Relaxed surfaces of V3N2Ga2 (P-6m2)

Miller indices refer to the conventional cell with roughly a = 2.8 Å, c = 11.6 Å. A slab's termination, or an adsorbate's site, needn't be the most stable one. Unless it was free, the lattice is the bulk crystal's, which may come from another functional.

A (0001) slab (4 Ga, 4 N and 6 V atoms), relaxed in r2SCAN:
14
Lattice="2.8423 0 0 0 4.8949 0 0 0 23.6177" pbc="T T F"
Ga 0 0.012 7.163
Ga 1.421 2.459 7.163
V 1.421 0.834 9.329
V 0 3.282 9.329
N 0 1.612 10.537
N 1.421 4.06 10.537
V 1.421 2.425 11.809
V 0 4.872 11.809
N 0 1.612 13.081
N 1.421 4.06 13.081
V 1.421 0.834 14.288
V 0 3.282 14.288
Ga 0 0.012 16.455
Ga 1.421 2.459 16.455

A (10-10) slab (12 Ga, 12 N and 18 V atoms, net moment 2.7 μB), relaxed in r2SCAN with the first 17 atoms held:
42
Lattice="2.8423 0 0 0 11.5237 0 0 0 29.2068" pbc="T T F"
V 0 0 12.137
Ga 0 4.529 12.175
Ga 0 6.995 12.175
V 1.421 2.445 12.994
V 1.421 9.078 12.994
N 0 1.284 13.797
N 0 10.24 13.797
V 1.421 0 14.584
Ga 1.421 4.529 14.622
Ga 1.421 6.995 14.622
V 0 2.445 15.441
V 0 9.078 15.441
N 1.421 1.284 16.244
N 1.421 10.24 16.244
V 0 0 17.032
Ga 0 4.529 17.07
Ga 0 6.995 17.07
Ga 0 4.473 7.232
Ga 0 7.051 7.232
V 1.421 2.457 8.259
V 1.421 9.067 8.259
N 0 1.319 8.815
N 0 10.205 8.815
V 1.421 0 9.567
Ga 1.421 4.534 9.741
Ga 1.421 6.99 9.741
V 0 2.436 10.58
V 0 9.088 10.58
N 1.421 1.279 11.344
N 1.421 10.244 11.344
V 1.421 2.466 17.846
V 1.421 9.058 17.846
N 0 1.306 18.707
N 0 10.218 18.707
V 1.421 0 19.435
Ga 1.421 4.5 19.739
Ga 1.421 7.024 19.739
V 0 2.321 20.323
V 0 9.202 20.323
N 1.421 1.371 21.208
N 1.421 10.153 21.208
V 0 0 21.636

A (10-11) slab (20 Ga, 20 N and 30 V atoms, net moment 1 μB), relaxed in r2SCAN with the first 26 atoms held:
70
Lattice="5.6603 0 0 1.4273 11.783 0 0 0 26.9743" pbc="T T F"
N 1.385 8.818 11.552
N 4.215 8.818 11.552
Ga 1.385 2.89 11.968
Ga 4.215 2.89 11.968
V 2.806 7.51 12.117
V 5.637 7.51 12.117
N 1.385 11.33 12.088
N 4.215 11.33 12.088
Ga 1.385 5.302 12.483
Ga 4.215 5.302 12.483
V 1.379 0.51 13.137
V 4.209 0.51 13.137
V 1.352 9.735 13.409
V 4.182 9.735 13.409
N 2.788 8.305 13.956
N 5.618 8.305 13.956
Ga 2.788 2.377 14.372
Ga 5.618 2.377 14.372
V 1.379 6.998 14.521
V 4.209 6.998 14.521
N 2.788 10.817 14.492
N 5.618 10.817 14.492
Ga 2.788 4.789 14.886
Ga 5.618 4.789 14.886
V 4.209 11.781 15.541
V 7.04 11.781 15.541
N 2.796 0.463 7.461
N 5.626 0.463 7.461
V 1.382 1.211 8.282
V 4.212 1.211 8.282
V 1.39 10.732 8.824
V 4.219 10.733 8.824
N 2.8 9.296 9.045
N 5.631 9.297 9.046
Ga 2.81 3.363 9.328
Ga 5.64 3.364 9.326
V 1.38 8.169 9.725
V 4.21 8.169 9.723
N 1.382 0.042 9.796
N 4.212 0.043 9.796
Ga 2.824 5.88 9.837
Ga 5.653 5.881 9.834
V 2.803 1.037 10.801
V 5.633 1.038 10.801
V 2.793 10.228 11.08
V 5.623 10.227 11.08
V 2.773 9.259 15.8
V 5.599 9.268 15.802
N 1.363 7.805 16.33
N 4.195 7.8 16.339
Ga 1.355 1.824 16.807
Ga 4.185 1.826 16.815
V 2.778 6.497 16.909
V 5.614 6.494 16.902
N 1.365 10.31 16.938
N 4.198 10.307 16.938
Ga 1.365 4.265 17.265
Ga 4.199 4.277 17.293
V 2.783 11.198 17.969
V 5.611 11.202 17.973
V 1.353 8.604 18.104
V 4.189 8.583 18.104
N 2.785 7.382 18.845
N 5.611 7.378 18.839
V 1.373 6.086 19.118
V 4.201 6.084 19.192
Ga 2.767 1.287 19.282
Ga 5.599 1.286 19.281
Ga 2.766 3.87 19.732
Ga 5.626 3.869 19.731

A (20-21) slab (36 Ga, 36 N and 54 V atoms), relaxed in r2SCAN with the first 52 atoms held:
126
Lattice="5.6603 0 0 1.4273 23.1782 0 0 0 26.5763" pbc="T T F"
V 2.779 22.398 11.203
V 5.609 22.398 11.203
V 2.806 8.332 11.372
V 5.637 8.332 11.372
Ga 1.385 3.721 11.702
Ga 4.215 3.721 11.702
V 2.806 13.195 11.89
V 5.637 13.195 11.89
N 1.385 21.033 11.896
N 4.215 21.033 11.896
Ga 1.385 6.173 11.964
Ga 4.215 6.173 11.964
N 2.788 0.408 12.168
N 5.618 0.408 12.168
V 1.352 10.678 12.425
V 4.182 10.678 12.425
V 2.806 19.79 12.594
V 5.637 19.79 12.594
Ga 1.385 15.18 12.925
Ga 4.215 15.18 12.925
V 1.379 1.475 13.112
V 4.209 1.475 13.112
N 2.788 9.313 13.118
N 5.618 9.313 13.118
Ga 1.385 17.632 13.186
Ga 4.215 17.632 13.186
N 2.788 11.867 13.39
N 5.618 11.867 13.39
V 4.182 22.137 13.647
V 7.012 22.137 13.647
V 1.379 8.071 13.816
V 4.209 8.071 13.816
Ga 2.788 3.46 14.147
Ga 5.618 3.46 14.147
V 1.379 12.934 14.334
V 4.209 12.934 14.334
N 2.788 20.772 14.34
N 5.618 20.772 14.34
Ga 2.788 5.912 14.408
Ga 5.618 5.912 14.408
N 1.36 0.147 14.612
N 4.19 0.147 14.612
V 2.755 10.418 14.869
V 5.585 10.418 14.869
V 1.379 19.53 15.038
V 4.209 19.53 15.038
Ga 2.788 14.919 15.369
Ga 5.618 14.919 15.369
V 2.782 1.215 15.556
V 5.612 1.215 15.556
N 1.36 9.052 15.562
N 4.19 9.052 15.562
N 2.786 0.868 7.447
N 5.616 0.868 7.447
V 1.383 11.154 7.836
V 4.213 11.154 7.836
N 2.801 9.746 8.134
N 5.631 9.746 8.134
V 1.372 1.691 8.192
V 4.202 1.691 8.192
N 2.802 12.466 8.427
N 5.632 12.466 8.427
V 1.388 8.714 8.908
V 4.218 8.714 8.908
V 4.209 22.665 8.949
V 7.039 22.665 8.949
Ga 2.799 3.919 9.025
Ga 5.629 3.919 9.025
Ga 2.814 6.46 9.291
Ga 5.644 6.46 9.291
N 2.795 21.265 9.333
N 5.625 21.265 9.333
V 1.389 13.319 9.397
V 4.219 13.319 9.397
N 1.375 0.68 9.811
N 4.205 0.68 9.811
V 2.787 10.922 10.058
V 5.617 10.922 10.058
V 1.377 20.21 10.141
V 4.208 20.21 10.141
Ga 2.814 15.437 10.225
Ga 5.644 15.437 10.225
Ga 2.816 17.971 10.459
Ga 5.646 17.971 10.459
N 1.379 9.56 10.632
N 4.209 9.56 10.632
V 2.792 1.758 10.732
V 5.622 1.758 10.732
N 1.381 12.137 10.91
N 4.211 12.137 10.91
Ga 2.775 17.358 15.601
Ga 5.605 17.358 15.601
N 1.349 11.604 15.87
N 4.179 11.604 15.87
V 2.778 7.819 16.237
V 5.608 7.819 16.237
V 2.757 21.861 16.255
V 5.587 21.861 16.255
Ga 1.358 3.232 16.56
Ga 4.188 3.232 16.56
Ga 1.359 5.676 16.845
Ga 4.189 5.676 16.845
V 2.763 12.604 16.783
V 5.593 12.604 16.783
N 1.329 20.468 16.881
N 4.159 20.468 16.881
V 1.341 10.05 17.234
V 4.171 10.05 17.234
N 4.173 23.094 17.171
N 7.003 23.094 17.171
V 2.739 19.269 17.313
V 5.569 19.269 17.313
V 1.331 1.003 17.827
V 4.161 1.003 17.827
Ga 1.345 14.568 17.897
Ga 4.175 14.568 17.897
N 2.768 8.911 18.095
N 5.598 8.911 18.095
Ga 1.333 17.145 18.113
Ga 4.163 17.145 18.113
V 1.355 7.669 18.517
V 4.185 7.669 18.517
Ga 2.751 2.944 19.037
Ga 5.581 2.944 19.037
Ga 2.764 5.526 19.305
Ga 5.594 5.526 19.305
